Relaxed crystal structures

Tl2Au2P2Se6 (C2/m), relaxed in r2SCAN:
{"group": "C2/m", "cell": {"a": 12.447, "b": 7.267, "c": 8.396, "beta": 120.81}, "sites": [["Tl", "4i", 0.2185, 0, 0.7745], ["Au", "4g", 0, 0.2688, 0], ["P", "4i", 0.4662, 0, 0.3464], ["Se", "4i", 0.2648, 0, 0.1884], ["Se", "8j", 0.0576, 0.2466, 0.3229]]}

Cs2Li2P2Se6 (C2/m), relaxed in r2SCAN:
{"group": "C2/m", "cell": {"a": 13.252, "b": 7.703, "c": 7.45, "beta": 97.92}, "sites": [["Cs", "4i", 0.1603, 0, 0.3401], ["Li", "4g", 0, 0.3174, 0], ["P", "4i", 0.4814, 0, 0.3455], ["Se", "4i", 0.3744, 0, 0.7683], ["Se", "8j", 0.1016, 0.2599, 0.7321]]}

Cs2Li2P2Se6 (P21/c), relaxed in r2SCAN:
{"group": "P2_1/n", "cell": {"a": 6.609, "b": 13.524, "c": 8.127, "beta": 93.92}, "sites": [["Cs", "4e", 0.2412, 0.1633, 0.4654], ["Li", "4e", 0.4715, 0.9172, 0.0864], ["P", "4e", 0.9352, 0.9544, 0.1028], ["Se", "4e", 0.2146, 0.1774, 1.0038], ["Se", "4e", 0.1849, 0.9144, 0.2805], ["Se", "4e", 0.2855, 0.9448, 0.797]]}

Cs2LiPSe4 (Fddd), relaxed in r2SCAN:
{"group": "Fddd", "origin": 1, "cell": {"a": 6.149, "b": 14.031, "c": 25.538}, "sites": [["Cs", "16g", 0, 0, 0.3217], ["Li", "8b", 0, 0, 0.5], ["P", "8a", 0, 0, 0], ["Se", "32h", 0.2092, 0.0907, 0.0499]]}

Cs2LiPSe4 (Fddd), relaxed in r2SCAN:
{"group": "Fddd", "origin": 1, "cell": {"a": 6.296, "b": 14.054, "c": 25.084}, "sites": [["Cs", "16g", 0, 0, 0.1804], ["Li", "8b", 0, 0, 0.5], ["P", "8a", 0, 0, 0], ["Se", "32h", 0.7917, 0.0887, 0.051]]}
